Relaxed surfaces of ZrGeO4 (I41/a)

Miller indices refer to the conventional cell with roughly a = 4.9 Å, c = 10.6 Å. A slab's termination, or an adsorbate's site, needn't be the most stable one. Unless it was free, the lattice is the bulk crystal's, which may come from another functional.

A (001) slab with H added as an adsorbate (8 Ge, 1 H, 32 O and 8 Zr atoms, net moment 1 μB), relaxed in r2SCAN with the first 32 atoms held:
49
Lattice="4.8725 4.8725 0 -4.8725 4.8725 0 0 0 24.6738" pbc="T T F"
O 1.044 2.454 6.227
O -1.044 4.854 6.227
O 3.828 4.854 6.227
O 1.044 7.327 6.227
Ge 0 1.218 6.957
Ge 0 6.091 6.957
Zr -2.436 3.654 7.179
Zr 2.436 3.654 7.179
O -1.242 2.108 7.896
O -3.631 5.201 7.896
O 1.242 5.201 7.896
O -1.242 6.98 7.896
O 1.326 2.809 8.939
O -1.326 4.5 8.939
O 3.546 4.5 8.939
O 1.326 7.682 8.939
Ge 0 3.654 9.751
Zr -2.436 6.091 9.758
Zr 2.436 6.091 9.758
Ge 0 8.527 9.751
O -0.842 2.346 10.602
O -4.031 4.963 10.602
O 0.842 4.963 10.602
O -0.842 7.218 10.602
O 1.595 2.346 11.572
O -1.595 4.963 11.572
O 3.278 4.963 11.572
O 1.595 7.218 11.572
Zr 0 1.218 12.416
Ge -2.436 3.654 12.422
Ge 2.436 3.654 12.422
Zr 0 6.091 12.416
O -1.139 2.778 13.248
O -3.778 4.478 13.239
O 1.13 4.512 13.217
O -1.12 7.703 13.249
O -1.194 5.207 14.22
O 1.184 2.05 14.284
O 1.14 6.924 14.305
O 3.683 5.243 14.405
Zr 0.043 3.66 14.944
Zr -0.022 8.511 14.996
Ge -2.415 6.061 15.205
Ge 2.324 6.01 15.384
O 1.345 4.658 15.997
O -3.413 4.795 15.972
O -1.385 7.295 15.952
O -1.27 3.061 16.331
H -2.048 3.573 16.613

A (001) slab (8 Ge, 32 O and 8 Zr atoms), relaxed in r2SCAN with the first 32 atoms held:
48
Lattice="4.8725 4.8725 0 -4.8725 4.8725 0 0 0 24.6738" pbc="T T F"
O 1.044 2.454 6.227
O -1.044 4.854 6.227
O 3.828 4.854 6.227
O 1.044 7.327 6.227
Ge 0 1.218 6.957
Ge 0 6.091 6.957
Zr -2.436 3.654 7.179
Zr 2.436 3.654 7.179
O -1.242 2.108 7.896
O -3.631 5.201 7.896
O 1.242 5.201 7.896
O -1.242 6.98 7.896
O 1.326 2.809 8.939
O -1.326 4.5 8.939
O 3.546 4.5 8.939
O 1.326 7.682 8.939
Ge 0 3.654 9.751
Zr -2.436 6.091 9.758
Zr 2.436 6.091 9.758
Ge 0 8.527 9.751
O -0.842 2.346 10.602
O -4.031 4.963 10.602
O 0.842 4.963 10.602
O -0.842 7.218 10.602
O 1.595 2.346 11.572
O -1.595 4.963 11.572
O 3.278 4.963 11.572
O 1.595 7.218 11.572
Zr 0 1.218 12.416
Ge -2.436 3.654 12.422
Ge 2.436 3.654 12.422
Zr 0 6.091 12.416
O -1.11 2.809 13.235
O -3.763 4.499 13.235
O 1.11 4.499 13.235
O -1.11 7.682 13.235
O 1.194 2.106 14.279
O -1.195 5.201 14.278
O 3.678 5.202 14.278
O 1.194 6.979 14.279
Zr 0 3.654 14.995
Zr 0 8.527 14.995
Ge -2.436 6.09 15.218
Ge 2.436 6.091 15.218
O -1.392 2.455 15.947
O -3.481 4.853 15.947
O 1.392 4.854 15.947
O -1.392 7.327 15.947

A (001) slab (8 Ge, 32 O and 8 Zr atoms), relaxed in HSE06+D4 with the first 32 atoms held:
48
Lattice="4.8725 4.8725 0 -4.8725 4.8725 0 0 0 24.6738" pbc="T T F"
O 1.044 2.454 6.227
O -1.044 4.854 6.227
O 3.828 4.854 6.227
O 1.044 7.327 6.227
Ge 0 1.218 6.957
Ge 0 6.091 6.957
Zr -2.436 3.654 7.179
Zr 2.436 3.654 7.179
O -1.242 2.108 7.896
O -3.631 5.201 7.896
O 1.242 5.201 7.896
O -1.242 6.98 7.896
O 1.326 2.809 8.939
O -1.326 4.5 8.939
O 3.546 4.5 8.939
O 1.326 7.682 8.939
Ge 0 3.654 9.751
Zr -2.436 6.091 9.758
Zr 2.436 6.091 9.758
Ge 0 8.527 9.751
O -0.842 2.346 10.602
O -4.031 4.963 10.602
O 0.842 4.963 10.602
O -0.842 7.218 10.602
O 1.595 2.346 11.572
O -1.595 4.963 11.572
O 3.278 4.963 11.572
O 1.595 7.218 11.572
Zr 0 1.218 12.416
Ge -2.436 3.654 12.422
Ge 2.436 3.654 12.422
Zr 0 6.091 12.416
O -1.106 2.809 13.221
O -3.767 4.5 13.221
O 1.106 4.5 13.221
O -1.106 7.681 13.221
O 1.191 2.109 14.253
O -1.191 5.2 14.253
O 3.682 5.2 14.253
O 1.191 6.982 14.253
Zr 0 3.654 14.957
Zr 0 8.527 14.957
Ge -2.436 6.091 15.181
Ge 2.436 6.091 15.181
O -1.389 2.455 15.898
O -3.483 4.854 15.898
O 1.389 4.854 15.898
O -1.389 7.327 15.898

A (001) slab with H added as an adsorbate (8 Ge, 1 H, 32 O and 8 Zr atoms, net moment 1 μB), relaxed in HSE06+D4 with the first 32 atoms held:
49
Lattice="4.8725 4.8725 0 -4.8725 4.8725 0 0 0 24.6738" pbc="T T F"
O 1.044 2.454 6.227
O -1.044 4.854 6.227
O 3.828 4.854 6.227
O 1.044 7.327 6.227
Ge 0 1.218 6.957
Ge 0 6.091 6.957
Zr -2.436 3.654 7.179
Zr 2.436 3.654 7.179
O -1.242 2.108 7.896
O -3.631 5.201 7.896
O 1.242 5.201 7.896
O -1.242 6.98 7.896
O 1.326 2.809 8.939
O -1.326 4.5 8.939
O 3.546 4.5 8.939
O 1.326 7.682 8.939
Ge 0 3.654 9.751
Zr -2.436 6.091 9.758
Zr 2.436 6.091 9.758
Ge 0 8.527 9.751
O -0.842 2.346 10.602
O -4.031 4.963 10.602
O 0.842 4.963 10.602
O -0.842 7.218 10.602
O 1.595 2.346 11.572
O -1.595 4.963 11.572
O 3.278 4.963 11.572
O 1.595 7.218 11.572
Zr 0 1.218 12.416
Ge -2.436 3.654 12.422
Ge 2.436 3.654 12.422
Zr 0 6.091 12.416
O -1.116 2.828 13.233
O -3.746 4.514 13.204
O 1.091 4.479 13.225
O -1.136 7.65 13.237
O 3.682 5.205 14.194
O 1.134 2.053 14.276
O 1.181 6.926 14.255
O -1.187 5.238 14.372
Zr 0.044 8.534 14.907
Zr -0.023 3.638 14.959
Ge 2.455 6.061 15.165
Ge -2.55 6.006 15.339
O -1.383 2.42 15.902
O -3.532 4.659 15.95
O 1.459 4.791 15.921
O -1.255 7.916 16.281
H 2.85 3.548 16.585
